Relaxed structures: Ag9In4 with Au on 4 of 36 Ag sites and Sb on 3 of 16 In sites

The cell and atoms relaxed within their starting symmetry. The learned potential PET-MAD chose the sites of any additives.

The crystal (Ag32Au4In13Sb3), relaxed in r2SCAN:
52
Lattice="9.9721 -0.0048 0.0082 -0.0049 10.0003 -0.0362 0.0082 -0.0363 10.0209" pbc="T T T"
Ag 6.44 -0.001 0.015
Ag 9.95 3.556 0.001
Ag 3.538 9.971 -0.007
Sb 3.347 2.907 0.335
In 6.8 7.045 0.311
Ag 1.019 1.05 1.041
Ag 8.922 8.96 1.016
Ag 4.978 5.153 1.465
Au 7.938 4.703 1.622
Ag 1.947 5.271 1.64
Ag 8.225 1.739 1.756
Ag 1.697 8.259 1.765
Ag 4.743 8.392 2.035
Au 5.244 1.432 2.12
In 0.318 3.278 2.931
In 9.584 6.691 2.881
In 2.891 0.339 3.271
Ag 3.363 3.388 3.346
Ag 6.653 6.654 3.333
In 7.095 9.674 3.271
Ag 0.006 -0.01 3.552
In 6.306 3.594 3.643
In 3.697 6.306 3.751
Ag 1.48 7.902 4.724
Au 8.472 2.041 4.767
Ag 1.417 4.976 5.013
Ag 8.513 5.001 4.989
Ag 5.132 8.526 4.989
Ag 4.904 1.408 5.055
Ag 8.397 7.949 5.233
Ag 1.599 2.042 5.255
In 3.745 3.737 6.258
In 6.235 6.217 6.274
Ag 9.973 -0.024 6.466
Ag 6.613 3.277 6.622
Ag 3.337 6.628 6.649
Sb 2.938 9.683 6.624
In 7.092 0.337 6.666
In 9.598 3.249 7.091
In 0.277 6.667 7.068
Ag 4.805 1.542 8.037
Ag 5.294 8.41 7.965
Ag 8.212 8.267 8.211
Ag 1.696 1.721 8.275
Ag 1.962 4.672 8.339
Au 7.951 5.269 8.305
Ag 5.013 4.871 8.59
Ag 8.929 1 8.977
Ag 1.013 8.919 8.955
In 6.818 2.927 9.666
Sb 3.263 7.002 9.686
Ag 9.948 6.399 9.996
